Relaxed structures from a DFT study of Bi on As's site at the Ga core of the 90° Shockley partial in GaAs (F-43m)

They can include metastable forms and reference structures, such as a clean host or a free molecule. Learned potentials proposed many of the starting structures, and made any amorphous part.

The defect in the dipole's cell (As287BiGa288), relaxed in r2SCAN:
576
Lattice="19.6274 -19.6999 0.0151 21.968 19.6999 -0.0305 0 0 16.0337" pbc="T T T"
Ga 22.716 -15.997 0.009
As 15.679 -13.532 0.01
As 22.621 -13.54 0.007
Ga 18.002 -12.712 0.011
As 17.971 -10.253 0.009
As 10.982 -10.249 0.022
Ga 20.29 -9.435 0.006
As 20.325 -6.976 0.007
As 27.2 -6.991 -0.001
Ga 22.641 -6.152 0.003
Ga 29.502 -6.199 0.018
Ga 8.597 -6.112 0.018
Ga 15.708 -6.147 0.003
As 8.505 -3.656 0.017
As 15.831 -3.693 -0.003
As 22.764 -3.691 0.001
As 29.559 -3.741 0.012
Ga 3.81 -2.862 0.014
Ga 18.189 -2.873 0.002
Ga 25.083 -2.861 -0.007
As 18.539 -0.427 0.003
Ga 1.1 0.415 0.021
As 35.443 2.827 0.004
As 21.157 2.875 -0.004
Ga 23.485 3.711 -0.006
Ga 37.755 3.711 -0.012
Ga 16.84 3.809 -0.002
As 30.604 6.109 0.031
As 16.745 6.227 0.002
As 23.589 6.167 -0.003
Ga 19.033 7.023 -0.003
Ga 25.917 6.981 0.002
Ga 32.94 6.962 0
As 12.13 9.407 -0.015
As 25.951 9.441 -0.002
As 19.038 9.462 0.002
Ga 14.427 10.2 0.025
Ga 21.333 10.279 -0.007
Ga 28.276 10.266 0.011
As 21.286 12.73 -0.01
As 28.248 12.729 -0.006
Ga 16.685 13.462 -0.01
Ga 23.588 13.55 -0.013
As 23.473 16.003 -0.022
Ga 18.846 16.798 -0.021
As 3.441 -0.413 0.077
Ga 7.889 0.398 0.052
Ga 30.589 3.623 0.085
As 14.402 12.64 0.067
Ga 31.87 -3.016 0.215
Ga 13.848 0.391 0.29
As 32.427 -0.627 0.724
Ga 11.616 0.559 1.329
As 34.72 -0.617 1.741
Ga 12.18 -6.05 1.946
As 12.244 -3.569 1.858
As 28.791 -0.472 1.948
Ga 24.33 0.43 1.933
As 10.935 2.899 1.915
Ga 8.701 7.008 1.946
As 16.978 -16.817 2.011
Ga 19.283 -15.986 2.015
As 19.169 -13.535 2.012
As 26.042 -13.507 1.987
Ga 14.472 -12.744 2.016
Ga 21.475 -12.716 2.008
As 14.467 -10.262 2.01
As 21.439 -10.261 2.007
As 28.304 -10.26 1.987
Ga 30.612 -9.508 1.999
Ga 9.819 -9.386 2.03
Ga 16.804 -9.438 2.015
Ga 23.74 -9.434 2.006
As 30.602 -7.08 2.006
As 16.843 -6.972 2.022
As 23.768 -6.981 2.005
As 9.83 -6.895 2.018
Ga 19.178 -6.154 2.013
Ga 26.072 -6.174 2
As 5.024 -3.667 2.026
As 19.307 -3.694 2.018
As 26.166 -3.716 1.997
Ga 35.103 -3.036 2.007
Ga 21.643 -2.856 2.002
Ga 28.468 -2.929 2.012
Ga 14.697 -2.848 2.004
As 21.975 -0.408 1.985
Ga 17.509 0.41 2.032
Ga 39.267 0.431 1.971
As 4.23 2.871 1.997
As 17.775 2.869 2.031
As 24.647 2.877 1.988
Ga 34.155 3.576 2.008
Ga 20.067 3.701 2.025
Ga 27.017 3.675 1.997
Ga 6.484 3.752 1.958
As 27.093 6.144 2
As 34.101 6.076 1.995
As 20.14 6.159 2.003
As 13.253 6.266 2.021
Ga 29.44 6.949 2.041
Ga 15.574 6.976 2.012
Ga 22.445 6.993 2.004
As 15.579 9.415 2.025
As 29.465 9.435 2.015
As 22.478 9.451 2.001
Ga 17.869 10.241 2.008
Ga 24.791 10.276 2.002
As 17.829 12.688 2.007
As 24.763 12.736 1.996
Ga 20.115 13.524 1.996
Ga 27.081 13.573 2.001
As 20.002 15.977 1.983
Ga 22.282 16.816 1.98
As 21.952 19.272 1.984
Ga 32.888 -6.305 2.114
Ga 7.345 -2.789 2.063
As 15.23 -0.45 2.101
Ga 4.642 0.423 2.065
As 31.71 2.774 2.137
Ga 13.135 3.86 2.099
As 32.852 -3.873 2.239
As 7.025 -0.337 2.203
Ga 31.034 0.399 2.453
As 11.743 -0.375 3.66
Ga 11.189 -2.764 3.922
As 38.07 -0.431 3.913
Ga 27.647 0.41 3.902
Ga 35.689 0.415 3.878
Ga 9.827 3.79 3.933
As 9.842 6.227 3.941
As 20.434 -16.826 4.016
Ga 22.725 -15.996 4.019
As 15.675 -13.544 4.015
As 22.615 -13.546 4.013
Ga 17.999 -12.721 4.014
Ga 24.906 -12.723 4.006
As 10.983 -10.26 4.027
As 17.973 -10.264 4.014
As 24.863 -10.276 4.006
Ga 27.158 -9.479 3.996
Ga 13.306 -9.389 4.007
Ga 20.29 -9.443 4.011
As 20.329 -6.985 4.011
As 27.156 -7.045 4.004
As 13.326 -6.902 3.986
Ga 29.464 -6.332 4.009
Ga 22.64 -6.154 4.006
Ga 15.687 -6.129 4.031
Ga 8.674 -6 4.029
As 29.458 -3.916 3.999
As 36.233 -3.769 4.031
As 15.791 -3.67 4.049
As 22.761 -3.698 4.003
As 8.697 -3.494 4.033
Ga 3.782 -2.877 4.018
Ga 18.166 -2.854 4.023
Ga 25.074 -2.873 3.997
As 3.437 -0.423 4.016
As 25.349 -0.42 3.973
Ga 1.121 0.42 3.994
Ga 20.88 0.42 4.027
As 28.154 2.833 4.025
As 14.288 2.862 3.994
As 21.188 2.87 4.02
As 35.413 2.858 3.995
As 7.545 2.996 3.997
Ga 16.585 3.686 4.001
Ga 23.51 3.707 4.004
Ga 37.751 3.699 3.977
As 16.684 6.139 4.014
As 23.605 6.168 4.002
Ga 32.942 6.947 4.009
Ga 12.123 7.044 4.016
Ga 18.985 6.961 4.005
Ga 25.933 6.993 4.003
As 19.011 9.413 4.006
As 12.119 9.465 4.018
As 25.973 9.462 4.002
Ga 14.436 10.193 4.037
Ga 21.309 10.251 4.004
Ga 28.303 10.305 4.011
As 21.27 12.706 4
As 28.307 12.788 4
Ga 16.685 13.481 4.019
Ga 23.572 13.533 3.996
As 23.453 15.986 3.986
Ga 18.847 16.818 3.98
As 18.529 -0.408 4.079
Ga 14.045 0.384 4.056
Ga 30.573 3.615 4.133
As 30.599 6.101 4.073
As 14.42 12.623 4.078
Ga 31.668 -3.043 4.242
Ga 8.062 0.611 4.291
As 31.154 -0.638 4.77
Ga 10.298 0.6 5.341
As 28.852 -0.619 5.76
As 34.774 -0.48 5.927
Ga 39.244 0.418 5.927
As 10.933 2.924 5.906
As 16.953 -16.826 6.015
Ga 19.265 -16 6.017
As 19.158 -13.545 6.02
As 26.036 -13.503 6.026
Ga 14.51 -12.703 6.019
Ga 21.465 -12.725 6.018
As 21.43 -10.269 6.017
As 28.303 -10.26 6.001
As 14.487 -10.236 6.007
Ga 30.599 -9.47 6.035
Ga 9.82 -9.391 6.031
Ga 16.821 -9.434 6.019
Ga 23.73 -9.444 6.008
As 16.861 -6.978 6.017
As 23.754 -6.994 6.011
As 30.596 -7.043 6.041
As 9.829 -6.901 6.03
Ga 19.191 -6.156 6.015
Ga 26.058 -6.202 6.008
Ga 12.178 -6.056 6.012
As 26.126 -3.756 6.009
As 4.996 -3.699 6.015
As 19.322 -3.7 6.013
As 12.231 -3.571 6.013
Ga 28.423 -3.022 5.983
Ga 21.656 -2.866 6.012
Ga 35.076 -2.944 6.018
Ga 7.303 -2.811 6.016
As 21.994 -0.419 6.021
Ga 24.311 0.439 6
As 4.217 2.875 6.016
As 17.701 2.863 6.011
As 24.637 2.884 6.014
Ga 13.228 3.709 5.988
Ga 20.02 3.687 6.006
Ga 26.988 3.703 6.005
Ga 34.235 3.692 6.038
Ga 6.478 3.756 6.024
As 20.126 6.146 6.009
As 13.251 6.162 5.989
As 27.083 6.163 6.015
As 34.155 6.154 6.011
Ga 8.702 6.999 5.96
Ga 15.549 6.956 6.018
Ga 22.437 6.976 6.004
Ga 29.425 6.977 6.05
As 15.571 9.398 6.038
As 22.469 9.434 6.006
As 29.459 9.453 6.023
Ga 17.865 10.218 6.011
Ga 24.784 10.258 6.005
As 17.836 12.664 6.01
As 24.75 12.717 5.999
Ga 20.113 13.527 6.002
Ga 27.066 13.547 5.997
As 20.002 15.985 5.989
Ga 22.284 16.824 5.989
As 21.968 19.283 5.963
Ga 32.895 -6.291 6.092
Ga 14.644 -2.789 6.062
As 6.742 -0.402 6.095
Ga 4.462 0.413 6.055
Ga 17.326 0.417 6.074
As 32.864 -3.856 6.173
As 14.932 -0.338 6.205
As 31.911 2.826 6.151
Ga 32.55 0.444 6.459
As 10.19 -0.388 7.645
Ga 10.814 -2.775 7.916
As 25.512 -0.422 7.939
Ga 27.904 0.42 7.897
Ga 35.927 0.391 7.882
Ga 9.862 3.771 7.922
As 20.416 -16.829 8.026
Ga 22.704 -15.998 8.024
As 15.679 -13.533 8.027
As 22.616 -13.54 8.023
Ga 18.002 -12.717 8.028
Ga 24.897 -12.678 8.015
As 17.973 -10.259 8.026
As 10.983 -10.25 8.039
As 24.873 -10.234 8.015
Ga 13.317 -9.417 8.016
Ga 20.291 -9.438 8.023
Ga 27.176 -9.435 8.002
As 20.328 -6.979 8.024
As 27.197 -6.986 8.015
As 13.358 -6.946 7.994
Ga 22.644 -6.154 8.02
Ga 29.497 -6.188 8.034
Ga 8.596 -6.114 8.035
Ga 15.708 -6.146 8.02
As 36.224 -3.796 8.004
As 8.502 -3.659 8.035
As 15.836 -3.69 8.015
As 22.769 -3.695 8.018
As 29.557 -3.733 8.028
Ga 3.805 -2.867 8.03
Ga 18.194 -2.87 8.019
Ga 25.086 -2.863 8.01
As 18.536 -0.425 8.02
As 38.221 -0.438 7.964
Ga 1.096 0.413 8.037
Ga 20.857 0.421 8.002
As 35.443 2.827 8.02
As 7.618 2.879 7.997
As 21.15 2.87 8.012
As 28.198 2.859 7.983
As 14.364 2.993 8.003
Ga 16.646 3.748 8.016
Ga 23.48 3.709 8.01
Ga 37.754 3.71 8.004
As 30.606 6.108 8.048
As 9.834 6.206 7.959
As 16.71 6.184 8.021
As 23.586 6.164 8.014
Ga 12.133 6.982 7.989
Ga 19.004 6.989 8.014
Ga 25.915 6.979 8.019
Ga 32.942 6.962 8.017
As 12.127 9.415 8.001
As 19.022 9.436 8.019
As 25.949 9.439 8.015
Ga 14.425 10.204 8.041
Ga 21.319 10.263 8.01
Ga 28.274 10.264 8.028
As 21.278 12.718 8.007
As 28.246 12.727 8.011
Ga 16.685 13.462 8.007
Ga 23.581 13.543 8.004
As 23.468 15.997 7.994
Ga 18.845 16.797 7.996
As 3.437 -0.418 8.092
Ga 7.898 0.398 8.075
Ga 30.594 3.623 8.103
As 14.4 12.643 8.084
Ga 31.869 -3.013 8.232
Ga 13.886 0.612 8.293
As 32.428 -0.625 8.741
Ga 11.638 0.613 9.321
As 34.721 -0.616 9.758
As 12.242 -3.569 9.871
Ga 24.333 0.428 9.948
As 10.962 2.935 9.907
As 16.976 -16.817 10.029
Ga 19.28 -15.987 10.033
As 19.168 -13.537 10.03
As 26.036 -13.505 10.001
Ga 14.473 -12.745 10.033
Ga 21.473 -12.716 10.026
As 14.468 -10.264 10.027
As 21.439 -10.261 10.025
As 28.299 -10.253 10
Ga 30.605 -9.493 10.007
Ga 9.819 -9.385 10.047
Ga 16.806 -9.442 10.03
Ga 23.74 -9.433 10.024
As 30.599 -7.068 10.019
As 16.847 -6.978 10.033
As 23.769 -6.981 10.024
As 9.83 -6.894 10.034
Ga 19.181 -6.156 10.029
Ga 26.072 -6.174 10.018
Ga 12.181 -6.05 9.962
As 5.02 -3.669 10.043
As 19.312 -3.695 10.032
As 26.166 -3.717 10.016
Ga 35.103 -3.035 10.024
Ga 21.647 -2.86 10.017
Ga 28.468 -2.927 10.032
Ga 14.688 -2.816 9.996
As 28.791 -0.471 9.967
As 21.978 -0.412 10
Ga 39.266 0.43 9.987
As 4.217 2.869 10.01
As 17.723 2.868 10.021
As 24.654 2.874 9.998
Ga 34.156 3.576 10.026
Ga 20.027 3.698 10.018
Ga 27.021 3.674 10.011
Ga 6.468 3.753 9.966
Ga 13.208 3.82 9.956
As 27.094 6.143 10.016
As 34.102 6.076 10.012
As 13.265 6.241 10.012
As 20.131 6.153 10.018
Ga 8.693 7.016 9.954
Ga 15.57 6.983 10.023
Ga 22.439 6.988 10.018
As 15.578 9.419 10.04
As 22.473 9.446 10.017
As 29.466 9.435 10.031
Ga 17.868 10.238 10.024
Ga 24.787 10.273 10.018
As 17.829 12.686 10.023
As 24.76 12.733 10.012
Ga 20.113 13.522 10.012
Ga 27.078 13.571 10.018
As 20 15.975 10
Ga 22.28 16.815 9.997
As 21.95 19.271 10.001
Ga 32.887 -6.301 10.13
Ga 7.341 -2.792 10.08
As 15.21 -0.405 10.084
Ga 4.634 0.423 10.079
Ga 17.501 0.41 10.05
Ga 29.441 6.949 10.057
As 7.016 -0.34 10.216
As 31.712 2.774 10.156
As 32.851 -3.87 10.255
Ga 31.035 0.4 10.472
As 11.746 -0.361 11.649
Ga 11.191 -2.751 11.931
As 38.07 -0.43 11.931
Ga 27.647 0.41 11.921
Ga 35.689 0.415 11.896
As 14.289 2.863 11.918
Ga 9.812 3.809 11.916
As 9.837 6.241 11.948
As 20.432 -16.826 12.035
Ga 22.724 -15.996 12.037
As 15.676 -13.544 12.033
As 22.615 -13.545 12.031
Ga 17.999 -12.721 12.032
Ga 24.905 -12.723 12.022
As 10.983 -10.26 12.044
As 17.973 -10.264 12.031
As 24.863 -10.276 12.024
Ga 27.158 -9.479 12.014
Ga 13.306 -9.389 12.023
Ga 20.291 -9.443 12.029
As 20.329 -6.985 12.028
As 27.156 -7.045 12.023
As 13.326 -6.901 12.001
Ga 29.464 -6.332 12.028
Ga 22.641 -6.154 12.025
Ga 15.688 -6.127 12.032
Ga 8.674 -5.998 12.045
As 29.458 -3.916 12.018
As 36.233 -3.767 12.047
As 15.792 -3.668 12.032
As 22.761 -3.698 12.021
As 8.698 -3.491 12.047
Ga 3.781 -2.877 12.035
Ga 18.167 -2.854 12.032
Ga 25.074 -2.874 12.016
As 3.432 -0.423 12.032
As 25.349 -0.42 11.991
Ga 1.118 0.42 12.01
Ga 20.879 0.42 12.037
As 28.154 2.833 12.041
As 21.189 2.87 12.002
As 35.414 2.858 12.014
As 7.539 2.994 11.992
Ga 16.585 3.686 12.019
Ga 23.511 3.707 12.003
Ga 37.751 3.699 11.996
As 16.685 6.139 12.023
As 23.605 6.168 12.015
Ga 32.942 6.948 12.025
Ga 18.986 6.961 12.022
Ga 25.933 6.993 12.017
Ga 12.121 7.051 11.997
As 19.012 9.414 12.023
As 12.119 9.47 12.013
As 25.973 9.462 12.017
Ga 21.309 10.251 12.021
Ga 28.304 10.306 12.026
As 21.27 12.706 12.016
As 28.307 12.789 12.016
Ga 16.686 13.482 12.034
Ga 23.571 13.533 12.013
As 23.452 15.986 12.003
Ga 18.848 16.818 11.997
As 18.527 -0.408 12.092
Ga 14.043 0.388 12.068
As 30.599 6.101 12.09
Ga 14.436 10.196 12.052
As 14.42 12.625 12.094
Ga 30.573 3.615 12.15
Ga 31.668 -3.043 12.26
Ga 8.054 0.608 12.297
As 31.154 -0.638 12.788
Ga 10.293 0.604 13.333
As 28.851 -0.62 13.779
Ga 13.146 3.772 13.828
As 34.774 -0.48 13.944
Ga 39.245 0.419 13.945
As 10.888 2.936 13.89
As 16.955 -16.825 14.033
Ga 19.268 -15.998 14.037
As 19.159 -13.543 14.039
As 26.04 -13.504 14.04
Ga 14.509 -12.701 14.036
Ga 21.467 -12.724 14.037
As 21.431 -10.269 14.035
As 28.306 -10.262 14.018
As 14.486 -10.235 14.024
Ga 30.606 -9.482 14.046
Ga 9.819 -9.39 14.047
Ga 16.819 -9.428 14.033
Ga 23.732 -9.445 14.027
As 16.857 -6.971 14.028
As 23.754 -6.994 14.031
As 9.829 -6.9 14.046
Ga 19.189 -6.154 14.031
Ga 26.058 -6.203 14.028
Ga 12.176 -6.054 14.025
As 26.126 -3.756 14.028
As 4.998 -3.697 14.031
As 19.318 -3.698 14.027
As 12.231 -3.569 14.02
Ga 28.424 -3.024 14.003
Ga 21.653 -2.863 14.027
Ga 35.076 -2.945 14.035
Ga 7.304 -2.809 14.031
As 21.99 -0.415 14.035
Ga 24.309 0.442 14.015
As 4.225 2.877 14.029
As 17.757 2.861 14.001
As 24.631 2.886 14.024
Ga 20.061 3.688 13.998
Ga 26.984 3.704 14.018
Ga 6.49 3.755 14.033
As 13.241 6.203 13.977
As 20.135 6.151 14.024
As 27.082 6.164 14.03
As 34.155 6.155 14.028
Ga 8.706 6.998 13.977
Ga 15.556 6.956 14.026
Ga 22.444 6.981 14.019
As 22.475 9.439 14.022
As 29.459 9.453 14.039
Ga 17.868 10.223 14.026
Ga 24.788 10.261 14.021
As 17.838 12.669 14.025
As 24.753 12.719 14.016
Ga 20.116 13.53 14.018
Ga 27.068 13.55 14.014
As 20.003 15.988 14.005
Ga 22.285 16.826 14.006
As 21.969 19.285 13.982
As 30.6 -7.052 14.056
Ga 32.896 -6.293 14.109
Ga 14.653 -2.818 14.051
As 6.736 -0.401 14.105
Ga 4.458 0.414 14.068
Ga 17.331 0.416 14.093
Ga 34.234 3.693 14.055
Ga 29.424 6.977 14.066
As 15.574 9.4 14.053
As 32.865 -3.858 14.19
As 14.939 -0.382 14.201
As 31.909 2.826 14.169
Ga 32.549 0.444 14.477
As 10.177 -0.384 15.646
Ga 10.819 -2.77 15.928
Ga 27.9 0.421 15.914
Ga 35.927 0.391 15.899
Ga 9.871 3.764 15.947
As 20.425 -16.827 16.043
Ga 24.903 -12.681 16.032
As 24.877 -10.237 16.033
Ga 13.316 -9.415 16.033
Ga 27.181 -9.439 16.021
As 13.356 -6.943 16.009
As 36.225 -3.796 16.021
As 25.508 -0.419 15.956
As 38.221 -0.437 15.982
Ga 20.859 0.427 16.019
As 7.623 2.879 16.013
As 28.19 2.86 16
Bi 14.38 2.961 16.002
As 9.835 6.199 15.978
Ga 12.131 6.973 16.006
